Relaxed structures from a DFT study of F on Te's site in free-standing monolayer 2H-WTe2

They can include metastable forms and reference structures, such as a clean host or a free molecule. Learned potentials proposed many of the starting structures, and made any amorphous part.

A slab (FTe71W36, charge -1), relaxed in r2SCAN+rVV10:
108
Lattice="21.2283 0 0 -10.6142 18.3843 0 0 0 20" pbc="T T F"
Te 0.001 2.044 7.918
Te 7.071 2.05 8.436
Te 14.16 2.05 8.436
Te 3.495 2.104 8.431
Te 10.615 2.05 8.441
Te 17.736 2.104 8.431
Te -1.799 5.04 8.43
Te 1.801 5.039 8.43
Te 5.329 5.119 8.406
Te 15.902 5.119 8.405
Te -3.54 8.163 8.436
Te 0.001 8.154 8.384
Te 3.542 8.163 8.436
Te -5.312 11.233 8.441
Te 5.314 11.232 8.441
Te -7.084 14.302 8.437
Te 0.001 14.3 8.423
Te 7.086 14.302 8.437
Te 10.615 14.276 8.406
Te -8.919 17.371 8.432
Te -5.321 17.372 8.385
Te -1.774 17.37 8.45
Te 5.324 17.373 8.385
Te 8.922 17.372 8.433
Te 8.849 5.109 8.474
Te 12.381 5.109 8.474
Te 7.08 8.174 8.474
Te 10.615 8.172 8.455
Te 14.151 8.174 8.474
Te -1.77 11.227 8.45
Te 1.773 11.227 8.45
Te 8.846 11.233 8.475
Te 12.384 11.233 8.475
Te -3.546 14.302 8.451
Te 3.548 14.302 8.451
Te 1.777 17.37 8.45
W 0.002 0.391 10.081
W -1.432 2.873 10.079
W 1.435 2.872 10.078
W 3.524 0.01 10.165
W 7.031 -0.001 10.224
W 10.615 0.02 10.24
W 14.2 -0.001 10.224
W 17.707 0.01 10.165
W 5.32 3.121 10.22
W 15.911 3.121 10.219
W 0.001 6.111 10.164
W 3.593 6.111 10.22
W 17.637 6.111 10.219
W -1.743 9.153 10.224
W 1.745 9.153 10.224
W -3.553 12.247 10.241
W 3.555 12.248 10.241
W 0.001 12.271 10.234
W -1.756 15.314 10.234
W 1.758 15.314 10.234
W 8.89 15.282 10.222
W 12.341 15.282 10.221
W -5.328 15.363 10.225
W 5.33 15.363 10.225
W 8.846 3.045 10.251
W 12.384 3.044 10.25
W 7.053 6.115 10.256
W 10.615 6.147 10.267
W 14.178 6.115 10.255
W -5.288 9.203 10.251
W 5.29 9.203 10.251
W 8.862 9.184 10.267
W 12.369 9.184 10.267
W -7.057 12.267 10.251
W 7.059 12.267 10.252
W 10.615 12.286 10.256
F 0.001 2.043 11.684
Te 3.386 2.077 11.914
Te 17.844 2.078 11.913
Te -1.72 4.959 11.914
Te 1.722 4.958 11.914
Te -8.949 17.479 11.913
Te 8.952 17.479 11.913
Te 7.037 2.037 12.03
Te 14.194 2.038 12.029
Te 8.838 5.097 12.045
Te 12.393 5.097 12.044
Te -3.512 8.139 12.029
Te 0.001 8.096 12.02
Te 3.514 8.139 12.03
Te 7.064 8.169 12.045
Te 14.167 8.169 12.045
Te -1.763 11.213 12.016
Te 1.765 11.213 12.016
Te 8.841 11.248 12.045
Te 12.389 11.248 12.045
Te -7.09 14.337 12.031
Te -3.554 14.315 12.016
Te 0.001 14.3 12.045
Te 3.556 14.315 12.016
Te 7.092 14.338 12.031
Te -5.371 17.402 12.022
Te -1.789 17.371 12.016
Te 1.792 17.371 12.016
Te 5.374 17.402 12.022
Te 10.615 2.039 12.056
Te 5.294 5.099 12.066
Te 15.937 5.099 12.065
Te 10.615 8.172 12.082
Te -5.302 11.238 12.057
Te 5.304 11.238 12.057
Te 10.615 14.316 12.068

A slab (FTe71W36, charge -1), relaxed in r2SCAN+rVV10:
108
Lattice="21.2283 0 0 -10.6142 18.3843 0 0 0 20" pbc="T T F"
Te -0.019 2.052 7.946
Te 17.694 2.075 8.331
Te -1.795 5.089 8.329
Te 7.068 2.047 8.41
Te 10.614 2.049 8.408
Te 14.152 2.045 8.403
Te 1.795 5.025 8.433
Te 5.321 5.119 8.385
Te 8.845 5.108 8.45
Te 12.379 5.11 8.435
Te 15.906 5.117 8.373
Te -3.54 8.17 8.406
Te 0.008 8.158 8.36
Te 3.542 8.154 8.418
Te 10.613 8.172 8.427
Te 14.149 8.175 8.435
Te -5.312 11.233 8.41
Te -1.768 11.231 8.414
Te 1.776 11.225 8.427
Te 5.315 11.231 8.418
Te -7.083 14.304 8.411
Te -3.547 14.302 8.424
Te 0.003 14.298 8.393
Te 3.551 14.299 8.426
Te 7.093 14.304 8.419
Te 10.612 14.281 8.385
Te -8.931 17.389 8.449
Te -5.327 17.375 8.364
Te -1.777 17.37 8.423
Te 1.774 17.365 8.413
Te 5.323 17.363 8.359
Te 8.929 17.381 8.431
Te 3.471 2.105 8.451
Te 7.077 8.172 8.454
Te 8.846 11.234 8.453
Te 12.382 11.236 8.452
W -1.566 2.95 9.98
W 17.697 0.033 10.133
W -0.009 0.418 10.112
W 1.398 2.862 10.113
W -0.027 6.107 10.134
W 3.538 0 10.169
W 10.621 0.018 10.208
W 8.848 3.039 10.222
W 5.332 3.124 10.203
W 12.383 3.051 10.215
W 15.941 3.093 10.168
W 3.598 6.109 10.212
W 7.047 6.111 10.233
W 10.62 6.145 10.236
W 14.174 6.117 10.216
W 17.676 6.096 10.168
W -5.296 9.199 10.217
W -1.741 9.165 10.191
W 1.749 9.151 10.202
W 5.288 9.203 10.23
W 8.863 9.183 10.243
W 12.372 9.179 10.237
W -3.549 12.242 10.21
W 3.557 12.247 10.217
W -7.052 12.267 10.223
W -0.002 12.269 10.205
W 7.058 12.267 10.23
W 10.614 12.291 10.234
W -1.754 15.312 10.204
W 1.758 15.316 10.205
W 8.892 15.28 10.212
W 12.345 15.269 10.203
W -5.327 15.363 10.201
W 5.332 15.359 10.201
W -3.585 18.381 10.2
W 3.577 18.376 10.19
F 0.329 1.848 11.767
Te 3.416 2.081 11.9
Te 17.852 2.077 11.887
Te -1.716 4.951 11.89
Te 1.706 4.968 11.902
Te -8.937 17.448 11.901
Te 8.934 17.486 11.902
Te 7.048 2.034 12.008
Te 10.622 2.038 12.024
Te 14.203 2.04 11.983
Te 8.842 5.095 12.014
Te 12.399 5.096 12.013
Te 15.95 5.09 12.004
Te -3.509 8.128 11.983
Te -0.005 8.097 11.989
Te 3.513 8.142 12.013
Te 7.065 8.168 12.021
Te 14.169 8.163 12.015
Te -5.298 11.231 12.026
Te -1.763 11.213 11.99
Te 1.763 11.214 11.99
Te 5.303 11.238 12.036
Te 8.842 11.247 12.022
Te 12.392 11.245 12.015
Te -7.082 14.329 12.01
Te -3.549 14.31 11.986
Te 0.002 14.299 12.016
Te 3.553 14.315 11.99
Te 7.089 14.335 12.013
Te -5.354 17.391 12.013
Te -1.783 17.369 11.985
Te 1.791 17.37 11.988
Te 5.368 17.406 11.988
Te 5.297 5.097 12.054
Te 10.619 8.168 12.053
Te 10.618 14.314 12.054

A slab (FTe71W36, charge -1, net moment 2 μB), relaxed in r2SCAN+rVV10:
108
Lattice="21.2283 0 0 -10.6142 18.3843 0 0 0 20" pbc="T T F"
Te 17.588 2.009 8.086
Te -1.789 5.216 8.089
Te 3.55 2.044 8.239
Te 14.112 2.039 8.246
Te -0.097 2.104 8.242
Te -3.552 8.211 8.248
Te -8.839 17.357 8.239
Te 7.076 2.044 8.289
Te 10.604 2.041 8.304
Te 1.777 5.04 8.286
Te 5.305 5.103 8.314
Te 8.837 5.112 8.3
Te 12.365 5.113 8.269
Te 15.916 5.113 8.296
Te 0.01 8.173 8.299
Te 3.541 8.15 8.3
Te 7.071 8.172 8.314
Te 10.605 8.179 8.323
Te 14.14 8.187 8.269
Te -5.308 11.249 8.305
Te -1.761 11.246 8.276
Te 1.781 11.233 8.295
Te 5.315 11.233 8.335
Te 8.844 11.242 8.313
Te 12.377 11.244 8.3
Te -7.075 14.303 8.289
Te -3.529 14.299 8.28
Te 0.008 14.297 8.31
Te 3.548 14.294 8.294
Te 7.098 14.311 8.3
Te 10.619 14.307 8.314
Te -5.297 17.36 8.295
Te -1.763 17.359 8.28
Te 1.766 17.354 8.275
Te 5.313 17.357 8.298
Te 8.911 17.393 8.284
W 19.198 3.215 9.853
W 0.105 0.061 10.031
W 17.729 0.083 10.025
W 1.774 2.945 10.032
W 15.938 2.98 10.018
W -0.051 6.06 10.027
W -3.456 6.159 10.019
W 3.512 0.017 10.056
W 7.097 0.002 10.082
W 14.131 0.019 10.064
W 5.29 3.035 10.087
W 8.831 3.07 10.093
W 12.391 3.081 10.076
W 3.516 6.105 10.096
W 7.079 6.128 10.108
W 10.616 6.111 10.097
W 14.111 6.154 10.063
W -1.793 9.206 10.066
W 1.789 9.192 10.092
W 5.298 9.167 10.114
W 8.829 9.205 10.113
W 12.402 9.203 10.097
W 15.912 9.18 10.077
W 0.005 12.237 10.092
W -3.515 12.268 10.086
W 3.526 12.267 10.106
W 7.097 12.281 10.113
W 10.617 12.258 10.108
W 14.142 12.271 10.094
W -5.296 15.306 10.082
W -1.779 15.329 10.088
W 1.791 15.329 10.091
W 5.319 15.306 10.091
W -8.827 15.355 10.087
W 8.856 15.357 10.095
W 0.003 18.363 10.085
F 0.365 1.835 11.214
Te 17.752 2.073 11.838
Te -1.762 5.04 11.838
Te 1.699 4.992 11.823
Te 15.954 5.09 11.768
Te -0.016 8.121 11.826
Te 5.346 17.406 11.824
Te 8.912 17.485 11.823
Te 3.514 2.021 11.889
Te 7.069 2.035 11.887
Te 10.622 2.041 11.867
Te 14.174 2.053 11.862
Te 5.289 5.085 11.883
Te 8.846 5.102 11.901
Te 12.396 5.106 11.889
Te 3.518 8.138 11.904
Te -3.534 8.151 11.863
Te 7.07 8.165 11.913
Te 10.62 8.17 11.883
Te 14.161 8.164 11.89
Te -5.299 11.233 11.867
Te -1.766 11.222 11.887
Te 1.766 11.224 11.9
Te 5.308 11.238 11.89
Te 8.849 11.247 11.914
Te 12.39 11.241 11.901
Te -7.071 14.313 11.886
Te -3.533 14.3 11.891
Te 0.005 14.299 11.871
Te 3.548 14.312 11.9
Te 7.097 14.338 11.904
Te 10.626 14.33 11.882
Te -8.837 17.401 11.888
Te -5.319 17.373 11.851
Te -1.765 17.363 11.891
Te 1.784 17.371 11.886

A slab (FTe71W36, charge -1), relaxed in HSE06:
108
Lattice="21.1208 0 0 -10.5604 18.2912 0 0 0 20" pbc="T T F"
Te 0 2.035 7.936
Te 7.032 2.04 8.43
Te 10.561 2.039 8.428
Te 14.089 2.04 8.43
Te 3.474 2.094 8.434
Te 17.646 2.094 8.434
Te -1.791 5.013 8.433
Te 1.791 5.012 8.434
Te 5.301 5.094 8.398
Te 15.82 5.093 8.398
Te -3.522 8.119 8.431
Te 0 8.111 8.378
Te 3.522 8.119 8.43
Te 10.56 8.129 8.44
Te -5.285 11.175 8.429
Te -1.762 11.168 8.443
Te 1.762 11.168 8.443
Te 5.285 11.175 8.429
Te -7.05 14.23 8.431
Te -3.53 14.23 8.443
Te 0 14.227 8.411
Te 3.529 14.23 8.443
Te 7.05 14.23 8.431
Te 10.56 14.202 8.397
Te -8.877 17.283 8.436
Te -5.297 17.285 8.378
Te -1.767 17.282 8.443
Te 1.767 17.282 8.443
Te 5.297 17.285 8.378
Te 8.877 17.285 8.436
Te 8.803 5.081 8.463
Te 12.318 5.081 8.464
Te 7.042 8.131 8.463
Te 14.079 8.131 8.463
Te 8.799 11.175 8.464
Te 12.322 11.175 8.464
W 0.002 0.387 10.086
W -1.431 2.86 10.084
W 1.43 2.859 10.085
W 3.51 0.007 10.163
W 10.56 0.022 10.228
W 17.61 0.007 10.162
W 8.804 3.028 10.237
W 12.318 3.027 10.238
W 5.293 3.111 10.213
W 15.827 3.111 10.213
W 0 6.086 10.162
W 3.581 6.079 10.213
W 7.017 6.084 10.242
W 14.105 6.084 10.242
W 17.541 6.078 10.213
W -1.733 9.105 10.214
W 1.733 9.105 10.214
W -5.263 9.158 10.238
W 5.263 9.159 10.238
W -7.02 12.202 10.238
W -3.538 12.183 10.228
W 0 12.21 10.222
W 3.538 12.184 10.228
W 7.02 12.202 10.238
W 10.56 12.221 10.242
W -1.746 15.235 10.222
W 1.746 15.235 10.222
W 8.848 15.198 10.213
W 12.273 15.198 10.214
W -5.302 15.286 10.215
W 5.301 15.287 10.214
W -3.568 18.288 10.214
W 3.568 18.288 10.214
W 10.56 6.117 10.25
W 8.818 9.135 10.25
W 12.304 9.134 10.251
F 0.001 2.024 11.694
Te 3.377 2.067 11.907
Te 17.743 2.067 11.907
Te -1.717 4.941 11.907
Te 1.718 4.941 11.907
Te -8.901 17.381 11.906
Te 8.901 17.382 11.905
Te 7.003 2.028 12.015
Te 10.561 2.028 12.042
Te 14.117 2.028 12.016
Te 8.794 5.071 12.026
Te 12.327 5.071 12.026
Te -3.497 8.1 12.016
Te 0 8.059 12.014
Te 3.497 8.1 12.016
Te 7.029 8.129 12.027
Te 14.092 8.128 12.027
Te -5.276 11.18 12.043
Te -1.756 11.157 12
Te 1.756 11.157 12
Te 5.276 11.18 12.043
Te 8.795 11.188 12.027
Te 12.326 11.187 12.026
Te -3.536 14.241 12
Te 0 14.227 12.032
Te 3.536 14.241 12
Te -7.054 14.26 12.016
Te 7.054 14.261 12.016
Te -5.341 17.311 12.014
Te -1.78 17.282 12
Te 1.78 17.282 12
Te 5.341 17.311 12.014
Te 5.272 5.077 12.056
Te 15.849 5.076 12.056
Te 10.56 8.129 12.064
Te 10.56 14.235 12.057

A slab (FTe71W36, charge -1), relaxed in HSE06:
108
Lattice="21.1208 0 0 -10.5604 18.2912 0 0 0 20" pbc="T T F"
Te 17.508 2.009 8.084
Te -1.811 5.214 8.065
Te 3.577 1.996 8.167
Te 14.037 2.025 8.211
Te -0.075 2.106 8.249
Te 14.06 8.146 8.239
Te -3.544 8.188 8.227
Te 0.002 8.167 8.239
Te -1.754 11.2 8.243
Te -8.782 17.274 8.241
Te 8.879 17.305 8.243
Te 7.048 2.028 8.282
Te 10.556 2.026 8.285
Te 1.729 4.971 8.338
Te 5.262 5.06 8.294
Te 8.784 5.079 8.266
Te 12.293 5.084 8.255
Te 15.82 5.084 8.274
Te 3.511 8.094 8.265
Te 7.023 8.116 8.305
Te 10.543 8.132 8.301
Te -5.287 11.198 8.282
Te 1.775 11.176 8.285
Te 5.285 11.171 8.313
Te 8.793 11.179 8.28
Te 12.308 11.185 8.277
Te -7.036 14.227 8.25
Te -3.503 14.227 8.259
Te 0.017 14.228 8.287
Te 3.537 14.225 8.264
Te 7.062 14.237 8.282
Te 10.562 14.235 8.299
Te -5.253 17.255 8.272
Te -1.744 17.269 8.252
Te 1.764 17.265 8.258
Te 5.302 17.28 8.296
W 19.113 3.228 9.828
W 3.538 0.02 10.041
W 14.056 0.037 10.044
W 0.079 0.05 10.021
W 17.686 0.072 10.011
W 1.871 2.789 10.027
W 15.827 2.959 9.997
W -3.47 6.144 9.992
W -0.13 6.118 9.993
W 14.033 6.13 10.039
W 15.815 9.14 10.049
W -1.774 9.181 10.036
W 5.244 2.996 10.067
W 8.8 3.064 10.072
W 12.34 3.052 10.054
W 3.508 6.082 10.075
W 7.041 6.065 10.085
W 10.539 6.074 10.073
W 1.773 9.126 10.063
W 5.243 9.115 10.089
W 8.782 9.161 10.088
W 12.334 9.152 10.07
W -3.494 12.205 10.059
W -0.007 12.182 10.065
W 3.519 12.218 10.082
W 7.065 12.21 10.088
W 10.55 12.184 10.08
W 14.063 12.219 10.066
W -5.273 15.213 10.057
W 1.795 15.248 10.069
W 5.291 15.223 10.071
W -8.764 15.258 10.06
W -1.758 15.257 10.064
W 8.805 15.298 10.072
W -3.486 18.274 10.061
W 0.005 18.264 10.063
F 0.405 1.768 11.232
Te 1.643 4.933 11.729
Te 15.86 5.066 11.742
Te 10.575 2.027 11.842
Te 17.667 2.084 11.796
Te -1.777 5.049 11.809
Te -3.524 8.129 11.827
Te -0.026 8.111 11.822
Te -5.279 11.182 11.835
Te 0.012 14.227 11.846
Te 10.571 14.252 11.846
Te -8.774 17.299 11.848
Te -5.27 17.261 11.833
Te 5.329 17.326 11.79
Te 8.872 17.384 11.833
Te 3.556 1.967 11.935
Te 7.044 2.02 11.851
Te 14.099 2.042 11.857
Te 5.248 5.044 11.862
Te 8.795 5.07 11.89
Te 12.324 5.08 11.856
Te 3.485 8.086 11.889
Te 7.022 8.112 11.873
Te 10.559 8.125 11.855
Te 14.081 8.125 11.867
Te -1.76 11.172 11.864
Te 1.758 11.164 11.857
Te 5.279 11.175 11.862
Te 8.8 11.184 11.894
Te 12.322 11.182 11.869
Te -7.032 14.234 11.871
Te -3.508 14.224 11.861
Te 3.536 14.24 11.885
Te 7.062 14.26 11.876
Te -1.745 17.27 11.874
Te 1.781 17.281 11.861

A slab (FTe71W36, charge -2, net moment 1 μB), relaxed in r2SCAN+rVV10:
108
Lattice="21.2283 0 0 -10.6142 18.3843 0 0 0 20" pbc="T T F"
Te 17.597 2.004 8.013
Te 3.609 2.056 7.958
Te -1.817 5.232 8.007
Te 7.061 2.04 8.247
Te 14.108 2.032 8.17
Te -0.065 2.162 8.22
Te 8.827 5.106 8.211
Te 12.352 5.106 8.212
Te 15.904 5.106 8.244
Te 3.529 8.132 8.216
Te -3.561 8.223 8.185
Te 0.007 8.193 8.208
Te 14.131 8.186 8.195
Te -1.76 11.247 8.201
Te 1.785 11.228 8.243
Te 8.84 11.239 8.25
Te -7.076 14.287 8.204
Te -3.518 14.292 8.196
Te 3.553 14.294 8.224
Te 7.101 14.315 8.248
Te 1.768 17.349 8.215
Te -8.811 17.352 8.21
Te -1.769 17.35 8.194
Te 8.956 17.416 8.227
Te 10.596 2.028 8.253
Te 1.747 4.972 8.307
Te 5.286 5.08 8.261
Te 7.056 8.158 8.267
Te 10.595 8.17 8.269
Te 5.313 11.227 8.279
Te 12.37 11.242 8.252
Te -5.306 11.251 8.258
Te 0.008 14.298 8.261
Te 10.61 14.312 8.252
Te -5.347 17.358 8.306
Te 5.331 17.362 8.257
W 19.153 3.251 9.789
W -0.139 6.119 9.947
W 14.123 0.031 10.003
W 0.12 0.11 9.981
W 17.768 0.091 9.968
W 3.472 0.257 9.993
W 1.998 2.714 9.965
W 5.178 2.966 10.017
W 15.927 2.951 9.953
W 8.829 3.098 10.029
W 12.4 3.068 10.012
W 3.525 6.119 10.033
W 7.094 6.094 10.045
W 10.585 6.092 10.034
W -3.461 6.172 9.951
W 14.092 6.166 10
W -1.784 9.219 9.997
W 1.793 9.168 10.024
W 12.403 9.187 10.036
W 15.896 9.169 10.013
W -0.007 12.226 10.027
W -7.09 12.286 10.034
W -3.488 12.278 10.023
W 3.531 12.278 10.046
W -5.289 15.211 10.02
W -8.811 15.28 10.028
W -1.796 15.341 10.025
W 1.808 15.328 10.03
W 5.315 15.297 10.035
W 8.859 15.37 10.041
W -0.013 18.333 10.022
W -3.482 18.377 10.019
W 5.262 9.153 10.052
W 8.822 9.206 10.054
W 7.099 12.274 10.056
W 10.599 12.264 10.05
F 0.418 1.837 11.184
Te 1.653 4.905 11.654
Te 15.945 5.085 11.687
Te -5.364 17.372 11.714
Te 7.051 2.034 11.796
Te 10.614 2.028 11.79
Te 14.17 2.05 11.812
Te 17.752 2.084 11.78
Te -1.776 5.06 11.78
Te 5.269 5.055 11.807
Te 12.383 5.099 11.82
Te -0.019 8.131 11.772
Te 7.053 8.148 11.837
Te -3.538 8.16 11.793
Te 10.611 8.159 11.816
Te 14.155 8.16 11.84
Te -5.295 11.234 11.79
Te -1.765 11.218 11.831
Te 1.767 11.214 11.824
Te 5.303 11.228 11.826
Te 12.385 11.237 11.831
Te -3.521 14.292 11.849
Te 0.003 14.299 11.795
Te 7.098 14.338 11.843
Te 10.62 14.332 11.831
Te -8.798 17.389 11.799
Te 1.784 17.367 11.823
Te 5.36 17.413 11.75
Te 8.951 17.503 11.775
Te 8.836 5.093 11.863
Te 3.5 8.119 11.86
Te 8.845 11.242 11.86
Te -7.068 14.298 11.851
Te 3.55 14.31 11.852
Te -1.772 17.355 11.85
Te 3.577 2.037 12.042

A slab (FTe71W36, charge -2, net moment 1 μB), relaxed in r2SCAN+rVV10:
108
Lattice="21.2283 0 0 -10.6142 18.3843 0 0 0 20" pbc="T T F"
Te -0.058 2.076 7.951
Te 17.647 2.044 8.255
Te -1.793 5.146 8.25
Te 15.901 5.118 8.334
Te 0.018 8.169 8.348
Te 7.068 2.042 8.39
Te 10.604 2.045 8.397
Te 14.136 2.035 8.378
Te 5.319 5.125 8.391
Te 8.836 5.108 8.443
Te 12.37 5.109 8.405
Te -3.54 8.189 8.376
Te 3.541 8.16 8.406
Te 10.604 8.176 8.413
Te 14.143 8.181 8.403
Te -5.314 11.243 8.396
Te -1.767 11.243 8.395
Te 1.774 11.229 8.427
Te 5.308 11.234 8.421
Te 12.377 11.242 8.443
Te -7.079 14.306 8.389
Te -3.552 14.31 8.421
Te -0.001 14.3 8.391
Te 3.547 14.299 8.428
Te 7.087 14.303 8.408
Te 10.604 14.278 8.391
Te 5.32 17.349 8.351
Te -5.342 17.383 8.378
Te -1.785 17.37 8.421
Te 1.765 17.358 8.397
Te 3.482 2.115 8.468
Te 1.802 4.996 8.47
Te 7.067 8.18 8.45
Te 8.832 11.238 8.451
Te -8.936 17.373 8.468
Te 8.958 17.389 8.47
W -1.69 3.025 9.907
W 17.677 0.048 10.116
W 0.054 0.472 10.135
W 1.384 2.783 10.135
W 15.941 3.082 10.122
W -0.051 6.118 10.113
W 17.685 6.102 10.121
W 3.529 0.005 10.183
W 7.032 0.008 10.201
W 10.622 0.013 10.199
W 8.838 3.031 10.212
W 5.376 3.127 10.203
W 12.38 3.056 10.19
W 3.606 6.143 10.216
W 7.047 6.123 10.229
W 10.623 6.144 10.216
W 14.166 6.12 10.178
W -5.302 9.199 10.188
W -1.742 9.179 10.168
W 1.756 9.154 10.198
W 5.274 9.207 10.231
W 8.857 9.185 10.234
W 12.374 9.176 10.216
W -3.546 12.243 10.197
W 3.551 12.249 10.219
W -7.051 12.279 10.211
W -0.009 12.272 10.2
W 7.046 12.276 10.231
W 10.604 12.283 10.229
W 12.362 15.226 10.203
W -1.757 15.313 10.201
W 1.752 15.321 10.201
W 8.869 15.253 10.218
W -5.337 15.354 10.2
W 5.335 15.351 10.2
W 3.564 18.368 10.171
F 0.436 1.788 11.808
Te 14.206 2.045 11.948
Te 3.458 2.098 11.908
Te 17.834 2.088 11.855
Te -1.736 4.964 11.857
Te 1.7 4.96 11.873
Te 15.952 5.09 11.95
Te -3.513 8.124 11.946
Te -8.933 17.403 11.907
Te 8.94 17.494 11.875
Te 7.061 2.033 12.022
Te 10.626 2.041 12.005
Te 5.303 5.107 12.048
Te 8.846 5.096 11.997
Te 12.405 5.098 11.987
Te -0.013 8.1 11.97
Te 3.508 8.154 12.028
Te 7.062 8.175 12.016
Te 10.621 8.167 12.033
Te 14.171 8.157 11.987
Te -5.3 11.225 12.003
Te -1.769 11.211 11.981
Te 1.755 11.216 11.986
Te 5.296 11.24 12.036
Te 8.834 11.244 12.016
Te 12.394 11.238 11.997
Te -7.075 14.316 12.022
Te -3.552 14.306 11.978
Te -0.001 14.3 12.011
Te 3.548 14.32 11.987
Te 7.077 14.332 12.029
Te 10.613 14.3 12.049
Te -5.356 17.391 12.009
Te -1.783 17.371 11.979
Te 1.79 17.375 11.983
Te 5.363 17.41 11.973

A slab (FTe71W36, charge +1), relaxed in HSE06:
108
Lattice="21.1208 0 0 -10.5604 18.2912 0 0 0 20" pbc="T T F"
Te 0.008 2.028 8.08
Te 3.521 2.055 8.248
Te 17.611 2.054 8.229
Te -1.773 5.061 8.229
Te 1.787 5.06 8.24
Te -8.819 17.263 8.248
Te 8.832 17.262 8.241
Te 7.039 2.037 8.298
Te 10.559 2.035 8.321
Te 14.083 2.036 8.279
Te 5.293 5.083 8.312
Te 8.803 5.082 8.309
Te 12.317 5.083 8.296
Te 15.834 5.085 8.289
Te -3.522 8.125 8.279
Te 0.006 8.122 8.289
Te 3.532 8.121 8.295
Te 7.047 8.128 8.312
Te 10.561 8.13 8.33
Te 14.077 8.132 8.297
Te -5.283 11.178 8.321
Te -1.759 11.177 8.292
Te 1.767 11.174 8.295
Te 5.29 11.173 8.329
Te 8.805 11.173 8.313
Te 12.321 11.175 8.309
Te -7.045 14.225 8.298
Te -3.522 14.227 8.299
Te 0.002 14.226 8.316
Te 3.527 14.222 8.296
Te 7.053 14.221 8.294
Te 10.565 14.215 8.312
Te -5.284 17.277 8.304
Te -1.762 17.277 8.299
Te 1.762 17.275 8.291
Te 5.29 17.273 8.289
W 17.662 0.032 10.035
W 0.003 0.089 9.98
W -1.679 3.001 9.968
W 1.685 3.002 9.98
W 0.004 6.028 10.035
W 3.465 0.032 10.052
W 7.04 0.013 10.097
W 14.087 0.013 10.08
W 5.257 3.035 10.091
W 15.871 3.035 10.066
W 8.781 3.056 10.108
W 12.346 3.056 10.095
W -3.493 6.078 10.066
W 3.499 6.078 10.086
W 7.052 6.101 10.112
W 10.564 6.081 10.111
W 14.075 6.1 10.092
W -1.769 9.134 10.08
W 1.775 9.134 10.088
W 5.281 9.119 10.111
W 15.847 9.12 10.096
W 8.791 9.151 10.119
W 12.336 9.151 10.111
W -3.506 12.199 10.1
W 0.003 12.172 10.096
W 3.512 12.199 10.103
W 7.063 12.207 10.112
W 10.564 12.182 10.113
W 14.064 12.207 10.108
W -5.291 15.236 10.097
W 5.298 15.236 10.088
W -8.8 15.27 10.091
W -1.774 15.251 10.101
W 1.781 15.251 10.096
W 8.807 15.27 10.086
W 0.004 18.277 10.1
F -0.003 2.034 11.1
Te 3.424 2.044 11.846
Te 17.699 2.045 11.827
Te -1.722 4.99 11.827
Te 1.721 4.991 11.839
Te 0 8.074 11.846
Te 5.329 17.303 11.846
Te -8.859 17.352 11.846
Te 8.859 17.354 11.839
Te 7.016 2.033 11.902
Te 10.568 2.032 11.882
Te 14.116 2.034 11.882
Te 5.266 5.071 11.885
Te 8.801 5.076 11.915
Te 12.334 5.075 11.904
Te 15.861 5.069 11.862
Te -3.504 8.098 11.883
Te 3.507 8.102 11.898
Te 7.038 8.124 11.92
Te 10.567 8.126 11.9
Te 14.092 8.121 11.904
Te -5.276 11.171 11.883
Te -1.755 11.159 11.893
Te 1.76 11.161 11.897
Te 5.282 11.177 11.891
Te 8.804 11.182 11.92
Te 12.325 11.18 11.916
Te -7.053 14.247 11.902
Te -3.527 14.23 11.9
Te 0.005 14.224 11.88
Te 3.535 14.235 11.897
Te 10.562 14.244 11.885
Te 7.058 14.252 11.899
Te -5.322 17.3 11.862
Te -1.766 17.279 11.9
Te 1.779 17.281 11.893
